Relaxed structures from a DFT study of H on N's site in free-standing monolayer h-BN

They can include metastable forms and reference structures, such as a clean host or a free molecule. Learned potentials proposed many of the starting structures, and made any amorphous part.

A slab (B81HN80), relaxed in HSE06:
162
Lattice="22.4557 0 0 -11.2278 19.4472 0 0 0 16" pbc="T T F"
N 14.967 1.433 7.047
N 17.462 1.424 7.049
N 7.477 14.406 7.049
B 6.222 15.115 7.047
N 6.216 16.553 7.031
N 8.716 16.571 7.049
B 4.969 17.274 7.037
B 7.46 17.27 7.032
N 4.968 18.715 7.031
N 7.448 18.705 7.027
B 3.726 19.439 7.046
B 6.211 19.433 7.032
B 9.97 0 7.143
N 9.98 1.441 7.136
N 12.473 1.437 7.079
N 19.958 1.399 7.084
B 16.218 2.148 7.053
B 18.719 2.133 7.082
B 11.228 2.161 7.102
B 13.722 2.156 7.062
N 11.236 3.602 7.094
N 13.732 3.598 7.062
N 16.234 3.588 7.067
N 18.744 3.564 7.113
B 9.99 4.326 7.119
B 12.485 4.321 7.074
B 14.985 4.313 7.066
B 17.492 4.296 7.097
N 17.488 5.735 7.115
N 9.992 5.767 7.107
N 12.488 5.763 7.071
N 14.986 5.754 7.074
B 8.745 6.489 7.13
B 11.24 6.487 7.083
B 13.737 6.481 7.071
B 16.238 6.467 7.097
N 8.743 7.931 7.108
N 11.239 7.929 7.075
N 13.734 7.923 7.074
N 16.231 7.91 7.107
B -4.974 8.622 7.136
B 7.494 8.649 7.121
B 12.486 8.649 7.072
B 14.983 8.641 7.093
B 9.99 8.651 7.083
N -4.987 10.07 7.144
N 4.991 10.083 7.138
N 7.49 10.09 7.097
N 9.987 10.094 7.072
N 12.482 10.093 7.074
N 14.974 10.086 7.103
B -6.235 10.805 7.13
B 3.737 10.795 7.146
B 6.238 10.804 7.105
B 8.737 10.812 7.076
B 11.234 10.817 7.072
B 13.727 10.816 7.093
N 3.733 12.235 7.119
N 6.234 12.244 7.082
N -6.248 12.253 7.144
N 8.734 12.254 7.064
N 11.229 12.262 7.074
N 13.718 12.262 7.107
B -7.495 12.989 7.136
B 2.483 12.953 7.129
B 4.98 12.956 7.088
B 7.481 12.966 7.063
B 9.98 12.981 7.067
B 12.472 12.99 7.097
N 2.48 14.395 7.107
N 4.976 14.395 7.066
N 9.977 14.425 7.068
N 12.463 14.438 7.115
B 1.232 15.116 7.122
B 3.726 15.114 7.076
B 8.722 15.132 7.053
B 11.219 15.161 7.097
N 1.231 16.558 7.106
N 3.724 16.555 7.058
N 11.211 16.612 7.113
B -0.016 17.282 7.127
B 2.477 17.278 7.075
B 9.959 17.305 7.082
N -0.013 18.723 7.116
N 2.479 18.719 7.065
N 9.943 18.745 7.084
B 1.235 19.443 7.086
B 8.681 19.417 7.055
B 7.473 0.006 7.214
B 22.317 0.165 7.152
N 7.487 1.447 7.215
B 21.282 1.958 7.152
B 8.736 2.165 7.17
N -1.162 3.446 7.246
N 8.743 3.606 7.161
B -2.429 4.224 7.181
B 7.499 4.329 7.203
N -2.457 5.686 7.196
N 7.499 5.77 7.179
B -3.708 6.433 7.156
B -1.225 6.433 7.235
B 6.251 6.49 7.203
N -3.725 7.884 7.16
N -1.239 7.883 7.211
N 1.25 7.9 7.249
N 3.749 7.921 7.216
N 6.247 7.929 7.162
B -2.484 8.613 7.183
B 0.002 8.618 7.22
B 2.495 8.63 7.215
B 4.995 8.643 7.172
N -2.496 10.061 7.18
N -0.004 10.063 7.197
N 2.491 10.071 7.18
B -3.742 10.792 7.166
B -1.252 10.787 7.186
B 1.241 10.789 7.18
N -3.753 12.239 7.172
N -1.258 12.232 7.178
N 1.236 12.231 7.158
B -5 12.971 7.166
B -2.506 12.958 7.177
B -0.012 12.954 7.163
N -7.51 14.439 7.16
N -5.01 14.416 7.18
N -2.512 14.402 7.178
N -0.016 14.396 7.15
B -6.258 15.15 7.183
B -3.76 15.13 7.185
B -1.263 15.121 7.163
B -8.759 15.18 7.156
N -8.78 16.637 7.196
N -6.268 16.594 7.211
N -3.763 16.572 7.196
N -1.264 16.563 7.157
B -7.517 17.33 7.235
B -5.011 17.3 7.22
B -2.512 17.288 7.178
B -10.032 17.392 7.181
N -5.009 18.74 7.248
N -2.508 18.729 7.178
N -10.072 18.878 7.246
B 4.972 0.019 7.309
N 4.998 1.457 7.336
B 6.246 2.171 7.272
N 6.254 3.611 7.273
B 5.012 4.334 7.337
N 0.017 5.708 7.317
N 2.513 5.761 7.335
N 5.007 5.771 7.273
B 1.255 6.457 7.308
B 3.756 6.484 7.272
N -7.523 18.768 7.317
B 2.458 0.066 7.432
B 0.039 4.257 7.431
B 3.766 2.181 7.487
N 3.774 3.619 7.472
B 2.525 4.332 7.487
N 2.53 1.474 7.69
N 1.294 3.615 7.69
B 1.388 2.242 8.115
H 0.665 1.825 8.973

A slab (B81HN80, charge -1, net moment 1 μB), relaxed in HSE06:
162
Lattice="22.4557 0 0 -11.2278 19.4472 0 0 0 16" pbc="T T F"
B 9.969 0 7.028
N 9.981 1.442 7.03
N 12.474 1.437 6.99
N 14.968 1.43 6.973
N 17.465 1.417 6.983
N 19.963 1.383 7.025
B 16.232 2.142 6.986
B 18.747 2.115 7.017
B 11.231 2.161 7.011
B 13.729 2.154 6.986
N 11.239 3.603 7.017
N 13.737 3.597 6.999
N 16.241 3.585 7.006
N 18.755 3.558 7.042
B 9.993 4.326 7.04
B 12.492 4.32 7.011
B 14.997 4.308 7.01
B 17.513 4.284 7.033
N 9.996 5.769 7.04
N 12.493 5.764 7.02
N 14.992 5.753 7.026
B 11.245 6.488 7.029
B 13.746 6.479 7.027
B 16.25 6.461 7.047
N 8.747 7.933 7.043
N 11.243 7.932 7.03
N 13.739 7.924 7.037
B 7.496 8.652 7.046
B 9.994 8.656 7.032
B 12.491 8.652 7.034
N 4.992 10.084 7.039
N 7.493 10.093 7.024
N 9.99 10.098 7.024
N 12.485 10.097 7.038
B 3.738 10.794 7.036
B 6.239 10.807 7.019
B 8.74 10.819 7.017
B 11.237 10.825 7.03
N 1.236 12.231 7.033
N 3.732 12.234 7.009
N 6.234 12.245 6.998
N 8.736 12.259 7.006
N 11.231 12.268 7.03
B -0.013 12.953 7.036
B 2.482 12.952 7.01
B 4.98 12.957 6.992
B 7.483 12.973 6.993
B 9.982 12.994 7.015
B 12.473 13.003 7.049
N -0.017 14.395 7.021
N 2.476 14.392 6.99
N 4.972 14.393 6.972
N 7.475 14.409 6.979
N 9.977 14.433 7.011
B -1.264 15.121 7.034
B 1.23 15.115 6.998
B 3.724 15.113 6.972
B 6.22 15.117 6.967
B 8.723 15.147 6.991
B 11.219 15.185 7.036
N 6.207 16.548 6.955
N -1.265 16.563 7.028
N 1.227 16.556 6.986
N 3.717 16.551 6.959
N 8.712 16.577 6.987
N 11.211 16.624 7.044
B -0.017 17.281 7.004
B 2.475 17.277 6.969
B 4.966 17.273 6.953
B 7.455 17.273 6.965
B 9.957 17.339 7.019
N -0.014 18.723 7.001
N 2.475 18.717 6.967
N 4.959 18.709 6.952
N 7.431 18.696 6.962
N 9.932 18.758 7.026
B 1.236 19.442 6.985
B 3.726 19.436 6.962
B 6.211 19.428 6.963
B 8.675 19.414 7
B 7.472 0.007 7.097
B 22.293 0.269 7.066
N 7.489 1.448 7.103
B 21.36 1.885 7.066
B 8.735 2.165 7.066
N 8.746 3.608 7.068
B -2.399 4.201 7.108
B 7.499 4.33 7.111
N -2.448 5.682 7.123
N 17.496 5.732 7.057
N 7.502 5.772 7.095
B -3.695 6.423 7.089
B 6.251 6.49 7.114
B 8.748 6.491 7.058
N -3.72 7.883 7.089
N -1.235 7.885 7.117
N 1.252 7.902 7.14
N 3.751 7.922 7.11
N 6.25 7.931 7.073
N 16.236 7.909 7.059
B -4.967 8.619 7.075
B -2.48 8.61 7.096
B 0.003 8.616 7.113
B 2.495 8.628 7.104
B 4.996 8.643 7.073
B 14.989 8.641 7.051
N -4.984 10.071 7.077
N -2.494 10.062 7.083
N -0.003 10.064 7.081
N 2.492 10.072 7.063
N 14.978 10.088 7.059
B -6.232 10.807 7.071
B -3.74 10.792 7.078
B -1.251 10.786 7.074
B 1.241 10.788 7.059
B 13.73 10.821 7.052
N -3.751 12.239 7.074
N -1.258 12.232 7.057
N -6.246 12.256 7.076
N 13.72 12.267 7.06
B -7.495 12.997 7.075
B -4.999 12.973 7.077
B -2.506 12.959 7.062
N -7.509 14.445 7.088
N -5.008 14.417 7.081
N -2.511 14.402 7.055
N 12.464 14.447 7.059
B -3.76 15.132 7.07
B -8.761 15.196 7.089
B -6.259 15.155 7.094
N -8.778 16.647 7.122
N -6.264 16.595 7.114
N -3.761 16.573 7.076
B -7.519 17.337 7.149
B -5.012 17.303 7.108
B -2.513 17.289 7.053
B -10.037 17.429 7.109
N -5.006 18.741 7.134
N -2.507 18.73 7.055
B 4.968 0.021 7.206
N 4.999 1.459 7.233
B 6.242 2.171 7.169
N -1.146 3.443 7.168
N 6.257 3.613 7.177
B 5.009 4.332 7.25
N 0.022 5.712 7.232
N 2.515 5.761 7.237
N 5.01 5.773 7.18
B -1.22 6.427 7.152
B 1.255 6.452 7.21
B 3.754 6.481 7.173
N -7.517 18.771 7.23
N -10.066 18.894 7.169
B 2.448 0.066 7.352
B 3.757 2.179 7.402
N 3.778 3.622 7.395
B 0.034 4.247 7.354
B 2.518 4.325 7.404
N 2.533 1.477 7.615
N 1.299 3.616 7.617
B 1.394 2.245 8.088
H 0.779 1.888 9.048

A slab (B81HN80, charge +2), relaxed in rev-vdW-DF2:
162
Lattice="22.5838 0 0 -11.2919 19.5581 0 0 0 16" pbc="T T F"
B 7.54 0.001 7.997
B 10.04 0.002 7.993
B 12.542 0.001 7.993
B 15.042 0 7.997
H -0.146 1.358 8.018
N 2.534 1.432 8.013
N 5.037 1.45 8.005
N 12.545 1.45 7.997
N 15.05 1.449 8.002
N 17.554 1.445 8.011
N 20.061 1.43 8.017
N 7.537 1.451 8
N 10.04 1.45 7.996
B 3.837 2.196 8.01
B 6.305 2.183 8.003
B 8.797 2.179 7.999
B 11.294 2.177 7.997
B 13.792 2.177 8
B 16.288 2.178 8.008
B 18.771 2.182 8.015
B 21.183 2.226 8.019
B 1.537 2.335 8.017
N -1.238 3.604 8.021
N 3.781 3.631 8.012
N 6.286 3.627 8.005
N 8.79 3.625 8
N 11.295 3.624 7.999
N 13.8 3.623 8.002
N 16.307 3.622 8.01
N 18.816 3.618 8.017
N 1.252 3.651 8.019
B -0.011 4.385 8.02
B 2.566 4.397 8.015
B 5.054 4.367 8.008
B 7.548 4.357 8.003
B 10.046 4.352 7.999
B 12.545 4.351 8
B 15.045 4.352 8.006
B 17.544 4.355 8.014
B 20.044 4.361 8.019
N -2.509 5.788 8.018
N -0.001 5.795 8.018
N 2.519 5.81 8.013
N 5.03 5.803 8.007
N 7.536 5.8 8.002
N 10.042 5.798 7.999
N 12.548 5.797 7.999
N 15.054 5.796 8.005
N 17.563 5.793 8.013
B -1.266 6.534 8.016
B 1.262 6.54 8.013
B 3.789 6.542 8.008
B 6.293 6.532 8.003
B 8.794 6.526 8
B 11.296 6.523 7.998
B 13.798 6.523 8.001
B 16.301 6.524 8.008
B 18.806 6.526 8.014
N -3.766 7.964 8.011
N -1.257 7.965 8.011
N 1.256 7.968 8.008
N 3.771 7.974 8.003
N 6.28 7.973 8
N 8.788 7.971 7.998
N 11.295 7.97 7.997
N 13.801 7.969 7.999
N 16.309 7.967 8.005
B -2.517 8.697 8.009
B -0.002 8.7 8.006
B 2.516 8.702 8.001
B 5.031 8.702 7.998
B 7.538 8.697 7.997
B 10.043 8.694 7.997
B 12.547 8.693 7.997
B 15.052 8.694 8.001
B 17.558 8.695 8.007
N -5.021 10.139 8.003
N -2.512 10.138 8.003
N -0.002 10.138 7.999
N 2.51 10.14 7.993
N 5.022 10.143 7.991
N 7.531 10.143 7.994
N 10.04 10.142 7.995
N 12.547 10.141 7.996
N 15.055 10.141 7.999
B -3.769 10.866 8.002
B -1.259 10.867 7.998
B 1.254 10.868 7.992
B 3.767 10.868 7.988
B 6.278 10.866 7.99
B 8.786 10.863 7.994
B 11.293 10.861 7.996
B 13.8 10.862 7.997
B 16.307 10.864 8
N -6.276 12.314 7.999
N -3.767 12.312 7.998
N -1.258 12.312 7.993
N 1.253 12.312 7.985
N 3.763 12.313 7.982
N 6.274 12.313 7.987
N 8.783 12.313 7.993
N 11.292 12.313 7.997
N 13.8 12.314 7.998
B -5.021 13.035 7.998
B -2.512 13.037 7.994
B -0.003 13.038 7.987
B 2.507 13.037 7.981
B 5.017 13.034 7.983
B 7.527 13.03 7.99
B 10.037 13.027 7.996
B 12.546 13.028 7.998
B 15.054 13.032 7.998
N -7.532 14.488 7.999
N -5.023 14.487 7.996
N -2.513 14.486 7.991
N -0.003 14.486 7.984
N 2.507 14.485 7.979
N 5.016 14.484 7.983
N 7.525 14.483 7.992
N 10.036 14.484 7.998
N 12.544 14.486 8
B -6.273 15.203 7.998
B -3.765 15.208 7.993
B -1.257 15.21 7.987
B 1.251 15.21 7.982
B 3.759 15.207 7.982
B 6.266 15.2 7.989
B 8.776 15.191 7.997
B 11.289 15.19 8.001
B 13.8 15.197 8
N -8.789 16.665 8.003
N -6.277 16.66 7.999
N -3.768 16.661 7.993
N -1.258 16.66 7.988
N 1.252 16.659 7.984
N 3.76 16.659 7.985
N 6.268 16.656 7.994
N 8.775 16.653 8.002
N 11.287 16.66 8.005
B 10.021 17.34 8.006
B -7.521 17.368 8.002
B -5.013 17.379 7.997
B -2.508 17.384 7.991
B -0.003 17.384 7.987
B 2.502 17.383 7.987
B 5.006 17.378 7.992
B 7.51 17.364 8.001
B 12.544 17.352 8.006
N -7.528 18.833 8.004
N -5.018 18.835 7.999
N -2.51 18.835 7.993
N -0.002 18.834 7.99
N 2.505 18.833 7.992
N 5.012 18.832 7.999
N 7.515 18.826 8.007
N 10.016 18.832 8.011
N -10.045 18.857 8.01
B 11.265 19.412 8.013
B -8.755 19.529 8.009
B 8.737 19.531 8.012
B -6.252 19.554 8.003
B 6.246 19.553 8.006

A slab (B81HN80, charge +1, net moment 1 μB), relaxed in rev-vdW-DF2:
162
Lattice="22.5838 0 0 -11.2919 19.5581 0 0 0 16" pbc="T T F"
B 15.043 -0.002 7.337
N 15.052 1.447 7.342
N 17.557 1.443 7.346
B 13.795 2.175 7.348
B 16.297 2.174 7.349
B 7.526 13.033 7.348
N 5.014 14.483 7.343
N 7.525 14.484 7.342
B 3.757 15.206 7.346
B 6.265 15.202 7.337
B 8.776 15.199 7.349
N 3.757 16.657 7.338
N 6.265 16.654 7.33
N 8.773 16.656 7.346
B 2.501 17.382 7.346
B 5.006 17.378 7.331
B 7.511 17.368 7.334
N 2.503 18.832 7.343
N 5.009 18.83 7.33
N 7.511 18.824 7.331
B 8.741 19.534 7.341
B 6.25 19.552 7.334
B 7.53 0.005 7.438
B 10.035 0.002 7.386
B 12.54 0 7.354
N 12.545 1.449 7.353
N 20.062 1.425 7.358
N 7.532 1.453 7.435
N 10.039 1.451 7.382
B 8.789 2.178 7.403
B 11.292 2.176 7.365
B 18.789 2.173 7.366
B 21.233 2.182 7.381
N 8.789 3.626 7.396
N 11.296 3.624 7.363
N 13.804 3.623 7.353
N 16.314 3.619 7.361
N 18.829 3.611 7.39
B 12.548 4.349 7.357
B 15.054 4.348 7.36
B 17.562 4.346 7.382
B 20.078 4.334 7.436
B 7.54 4.354 7.421
B 10.044 4.351 7.375
N -2.496 5.772 7.449
N 7.537 5.8 7.405
N 10.044 5.799 7.37
N 12.552 5.797 7.359
N 15.061 5.794 7.369
N 17.572 5.788 7.396
B -3.759 6.51 7.421
B 6.286 6.527 7.421
B 8.791 6.524 7.38
B 11.297 6.523 7.362
B 13.804 6.522 7.365
B 16.312 6.519 7.385
N -3.758 7.956 7.42
N -1.25 7.953 7.449
N 3.77 7.97 7.435
N 6.28 7.972 7.396
N 8.789 7.972 7.37
N 11.297 7.971 7.362
N 13.806 7.969 7.371
N 16.315 7.965 7.392
B -5.016 8.688 7.407
B -2.506 8.685 7.43
B 0.003 8.688 7.45
B 2.515 8.692 7.439
B 5.026 8.695 7.404
B 7.535 8.696 7.375
B 10.043 8.695 7.362
B 12.551 8.695 7.367
B 15.059 8.693 7.384
N -5.017 10.137 7.408
N -2.509 10.133 7.421
N 0 10.133 7.426
N 2.51 10.137 7.41
N 5.021 10.141 7.382
N 7.532 10.144 7.363
N 10.041 10.145 7.359
N 12.55 10.145 7.371
N 15.058 10.142 7.39
B -6.273 10.866 7.402
B -3.764 10.863 7.414
B -1.255 10.861 7.418
B 1.254 10.862 7.41
B 3.765 10.863 7.386
B 6.276 10.864 7.365
B 8.786 10.866 7.357
B 11.295 10.867 7.365
B 13.803 10.868 7.384
N -6.276 12.318 7.408
N -3.767 12.312 7.414
N -1.258 12.31 7.407
N 1.252 12.31 7.391
N 3.762 12.311 7.369
N 6.273 12.313 7.353
N 8.784 12.316 7.352
N 11.294 12.319 7.368
N 13.801 12.32 7.392
B -7.53 13.043 7.406
B -5.021 13.04 7.414
B -2.512 13.037 7.409
B -0.004 13.035 7.394
B 2.506 13.034 7.373
B 5.016 13.033 7.354
B 10.038 13.036 7.36
B 12.547 13.04 7.385
N -7.536 14.499 7.42
N -5.026 14.492 7.421
N -2.515 14.487 7.407
N -0.005 14.485 7.385
N 2.505 14.484 7.36
N 10.037 14.492 7.361
N 12.544 14.497 7.396
B -8.788 15.221 7.42
B -6.278 15.218 7.43
B -3.768 15.214 7.418
B -1.26 15.211 7.394
B 1.249 15.208 7.368
B 11.29 15.209 7.382
N -8.796 16.684 7.449
N -6.284 16.672 7.449
N -3.771 16.665 7.426
N -1.26 16.66 7.391
N 1.249 16.658 7.36
N 11.287 16.674 7.39
B -5.021 17.391 7.449
B -2.513 17.387 7.409
B -0.006 17.384 7.373
B 10.022 17.358 7.366
B 12.538 17.394 7.436
N -2.513 18.836 7.41
N -0.004 18.834 7.369
N 10.01 18.834 7.358
B 11.251 19.471 7.381
B 5.025 0.011 7.517
N 5.028 1.458 7.527
B 6.288 2.182 7.474
N -1.216 3.576 7.475
N 6.284 3.628 7.466
B 5.04 4.359 7.508
N 0.01 5.776 7.533
N 2.522 5.799 7.527
N 5.03 5.801 7.466
B -1.246 6.51 7.473
B 1.267 6.52 7.517
B 3.779 6.527 7.474
N 1.259 7.961 7.469
B -7.531 17.397 7.473
N -5.023 18.841 7.469
N -10.058 18.89 7.475
N -7.539 18.852 7.532
B 2.522 0.03 7.608
B 3.795 2.191 7.624
N 3.783 3.633 7.603
B 0.032 4.342 7.608
B 2.54 4.365 7.624
N 2.532 1.467 7.77
N 1.282 3.633 7.771
B 1.362 2.235 8.056
H 0.441 1.703 8.67

A slab (B81HN80), relaxed in rev-vdW-DF2:
162
Lattice="22.5838 0 0 -11.2919 19.5581 0 0 0 16" pbc="T T F"
N 15.055 1.443 7.042
N 5.007 14.48 7.036
N 7.522 14.49 7.042
B 3.751 15.203 7.041
B 6.261 15.203 7.032
N 6.255 16.649 7.023
N 3.748 16.652 7.029
B 2.495 17.378 7.041
B 5.001 17.375 7.022
B 7.506 17.371 7.035
N 2.497 18.828 7.037
N 5 18.824 7.023
N 7.495 18.814 7.034
B 6.25 19.546 7.035
B 3.75 19.552 7.032
B 10.029 0.001 7.097
N 12.547 1.447 7.053
N 17.565 1.434 7.057
N 20.076 1.41 7.093
N 10.039 1.451 7.09
B 18.829 2.147 7.093
B 8.787 2.179 7.12
B 11.294 2.175 7.069
B 13.803 2.17 7.051
B 16.314 2.163 7.059
N 8.795 3.628 7.113
N 11.302 3.625 7.069
N 13.813 3.62 7.063
N 16.329 3.61 7.083
N 18.853 3.586 7.127
B 12.559 4.347 7.068
B 15.072 4.34 7.081
B 17.593 4.323 7.116
B 10.049 4.352 7.086
N 7.544 5.804 7.13
N 10.051 5.802 7.083
N 12.561 5.798 7.077
N 15.073 5.789 7.1
N 17.59 5.77 7.142
B 8.797 6.528 7.096
B 11.306 6.525 7.079
B 13.818 6.519 7.094
B 16.332 6.506 7.129
N 6.285 7.975 7.113
N 8.795 7.977 7.083
N 11.305 7.976 7.082
N 13.815 7.97 7.108
N 16.326 7.957 7.145
B 5.026 8.694 7.12
B 7.539 8.7 7.086
B 10.05 8.702 7.079
B 12.56 8.7 7.098
B 15.07 8.692 7.133
N 2.507 10.13 7.13
N 5.021 10.141 7.09
N 7.535 10.149 7.069
N 15.062 10.145 7.146
N 10.047 10.153 7.077
N 12.555 10.152 7.107
B 1.25 10.852 7.136
B 3.761 10.858 7.096
B 6.276 10.867 7.069
B 8.79 10.875 7.068
B 11.3 10.88 7.093
B 13.808 10.878 7.133
N 1.246 12.303 7.112
N 3.757 12.307 7.072
N 6.272 12.315 7.052
N 8.787 12.326 7.062
N 11.295 12.333 7.099
N 13.799 12.333 7.145
B -0.009 13.029 7.123
B 2.5 13.029 7.082
B 5.012 13.032 7.052
B 7.527 13.042 7.051
B 10.04 13.056 7.08
B 12.546 13.065 7.129
N -0.013 14.48 7.107
N 2.497 14.478 7.062
N 10.036 14.509 7.082
N 12.537 14.521 7.142
B -1.268 15.209 7.124
B 1.241 15.204 7.076
B 8.775 15.22 7.059
B 11.286 15.248 7.116
N -1.269 16.659 7.112
N 1.241 16.654 7.063
N 8.77 16.668 7.057
N 11.278 16.708 7.127
B -2.523 17.388 7.137
B -0.013 17.382 7.082
B 10.019 17.406 7.093
N -2.52 18.838 7.13
N -0.01 18.832 7.073
N 10.004 18.854 7.093
B 8.734 19.53 7.064
B 1.245 19.556 7.052
B 7.519 0.008 7.168
B 22.451 0.167 7.152
N 7.532 1.456 7.163
B 21.407 1.975 7.152
B 6.283 2.185 7.222
N -1.167 3.471 7.246
N 6.291 3.633 7.219
B -2.442 4.253 7.189
B 7.543 4.355 7.151
N -2.469 5.722 7.206
N 5.037 5.805 7.218
B -3.728 6.472 7.176
B -1.23 6.472 7.23
B 3.779 6.522 7.222
B 6.289 6.528 7.151
N -3.745 7.932 7.181
N -1.243 7.931 7.202
N 1.26 7.947 7.211
N 3.773 7.968 7.162
B -5.001 8.673 7.167
B -2.496 8.665 7.187
B 0.004 8.669 7.194
B 2.512 8.681 7.168
N -5.013 10.13 7.173
N -2.507 10.121 7.18
N -0.002 10.122 7.165
B -6.268 10.868 7.165
B -3.761 10.856 7.177
B -1.256 10.85 7.166
N -6.281 12.325 7.174
N -3.771 12.31 7.175
N -1.263 12.303 7.151
B -5.026 13.046 7.177
B -2.517 13.034 7.16
B -7.535 13.064 7.167
N -7.55 14.522 7.181
N -5.035 14.5 7.18
N -2.523 14.486 7.151
B -6.291 15.237 7.188
B -3.778 15.218 7.166
B -8.805 15.266 7.176
N -8.826 16.732 7.206
N -6.3 16.689 7.202
N -3.781 16.669 7.166
B -7.556 17.43 7.23
B -5.037 17.4 7.194
B -10.085 17.49 7.189
N -5.034 18.848 7.212
N -10.124 18.985 7.246
B 5.003 0.021 7.277
N 5.028 1.466 7.294
B 5.042 4.36 7.287
N 0.02 5.744 7.3
N 2.529 5.794 7.294
B 1.265 6.496 7.276
N -7.562 18.877 7.3
B 2.478 0.068 7.419
N 3.798 3.642 7.432
B 0.043 4.285 7.419
B 3.79 2.196 7.452
B 2.542 4.357 7.452
N 2.547 1.485 7.668
N 1.305 3.637 7.668
B 1.399 2.257 8.101
H 0.686 1.845 8.978

A slab (B81HN80, charge -1, net moment 1 μB), relaxed in rev-vdW-DF2:
162
Lattice="22.5838 0 0 -11.2919 19.5581 0 0 0 16" pbc="T T F"
B -0.952 2.178 7.047
B 0.952 2.178 7.046
N -1.205 3.643 7.029
N 1.205 3.643 7.029
N 3.707 3.606 7.033
N 6.233 3.61 7.048
N 16.351 3.61 7.047
N 18.877 3.606 7.032
B -2.455 4.338 7.019
B 2.455 4.338 7.02
B 4.965 4.324 7.027
B 7.495 4.328 7.043
B 10.026 4.33 7.048
B 12.558 4.33 7.048
B 15.089 4.328 7.042
B 17.619 4.324 7.026
B 0 4.409 7.01
N -2.489 5.804 6.988
N 2.489 5.804 6.989
N 4.993 5.783 7.009
N 7.51 5.78 7.03
N 10.031 5.78 7.043
N 12.553 5.78 7.043
N 15.074 5.78 7.029
N 17.59 5.783 7.008
N 0 5.852 6.971
B -3.742 6.516 6.99
B -1.252 6.55 6.967
B 1.252 6.55 6.968
B 3.742 6.516 6.991
B 6.249 6.502 7.017
B 8.769 6.501 7.036
B 11.292 6.5 7.045
B 13.815 6.501 7.035
B 16.334 6.502 7.015
N -3.756 7.973 6.979
N -1.255 8.001 6.956
N 1.255 8.001 6.957
N 3.756 7.973 6.981
N 6.263 7.957 7.012
N 8.776 7.952 7.039
N 11.292 7.95 7.049
N 13.808 7.952 7.038
N 16.321 7.957 7.011
B -5.01 8.689 6.996
B -2.508 8.71 6.967
B 0 8.718 6.955
B 2.508 8.71 6.968
B 5.01 8.689 6.998
B 7.519 8.678 7.031
B 15.065 8.678 7.029
N -5.016 10.143 7.002
N 5.016 10.143 7.004
N 7.524 10.129 7.043
N 15.06 10.129 7.041
N -2.511 10.161 6.97
N 0 10.168 6.957
N 2.511 10.161 6.971
B -6.272 10.862 7.03
B -3.766 10.877 6.992
B -1.256 10.886 6.968
B 1.256 10.886 6.969
B 3.766 10.877 6.994
B 6.272 10.862 7.033
N -3.768 12.327 7.007
N -1.256 12.335 6.983
N 1.256 12.335 6.984
N 3.768 12.327 7.009
B -5.024 13.046 7.039
B 5.024 13.046 7.042
B -2.514 13.054 7.004
B 0 13.057 6.992
B 2.514 13.054 7.006
N -2.515 14.503 7.024
N 0 14.506 7.011
N 2.515 14.503 7.026
B -1.259 15.227 7.025
B 1.259 15.227 7.026
N -1.26 16.674 7.042
N 1.26 16.674 7.043
B 0 17.395 7.047
B 4.958 0.002 7.135
B 7.492 0.002 7.079
B 10.026 0.002 7.061
B 12.558 0.002 7.061
B 15.091 0.002 7.08
B 17.626 0.002 7.136
N 2.323 1.439 7.15
N 4.927 1.447 7.105
N 7.483 1.448 7.073
N 10.024 1.449 7.061
N 12.56 1.449 7.061
N 15.101 1.448 7.073
N 17.657 1.447 7.106
N 20.261 1.439 7.15
B 3.616 2.15 7.094
B 6.2 2.161 7.074
B 8.751 2.164 7.061
B 11.292 2.165 7.058
B 13.833 2.164 7.062
B 16.384 2.161 7.074
B 18.967 2.15 7.094
N 8.762 3.612 7.052
N 11.292 3.613 7.052
N 13.822 3.612 7.051
B 10.034 8.674 7.053
B 12.55 8.674 7.052
N 10.035 10.123 7.072
N 12.548 10.123 7.071
B 11.292 10.848 7.092
B 8.78 10.851 7.072
B 13.804 10.851 7.07
N -6.275 12.312 7.05
N 6.275 12.312 7.053
N 8.782 12.299 7.103
N 11.292 12.294 7.133
N 13.802 12.299 7.101
B 7.531 13.033 7.094
B 10.037 13.023 7.148
B 12.546 13.023 7.147
B 15.053 13.033 7.092
N -7.533 14.48 7.125
N -5.027 14.495 7.063
N 5.027 14.495 7.065
N 7.533 14.48 7.128
B -6.287 15.218 7.108
B -3.775 15.224 7.052
B 3.775 15.224 7.054
B 6.287 15.218 7.111
N -6.294 16.666 7.137
N -3.779 16.672 7.069
N 3.779 16.672 7.071
N 6.294 16.666 7.14
B -5.044 17.394 7.103
B -2.523 17.395 7.058
B 2.523 17.395 7.06
B 5.044 17.394 7.105
N -5.057 18.841 7.101
N -2.529 18.842 7.066
N 0 18.842 7.057
N 2.529 18.842 7.067
N 5.057 18.841 7.103
N 10.038 14.465 7.212
N 12.546 14.465 7.211
B 8.79 15.203 7.196
B 13.794 15.203 7.194
N -8.795 16.645 7.248
B -7.558 17.393 7.208
B 7.558 17.393 7.21
N -7.582 18.839 7.221
N 7.582 18.839 7.222
B 2.429 0.006 7.344
B 20.155 0.006 7.345
B 11.292 15.191 7.283
N 8.795 16.645 7.25
N 11.292 16.621 7.42
B 10.047 17.365 7.416
B 12.537 17.365 7.415
N -10.051 18.788 7.614
N 10.051 18.788 7.615
B 11.292 19.403 8.084
H 0.001 0.568 9.045
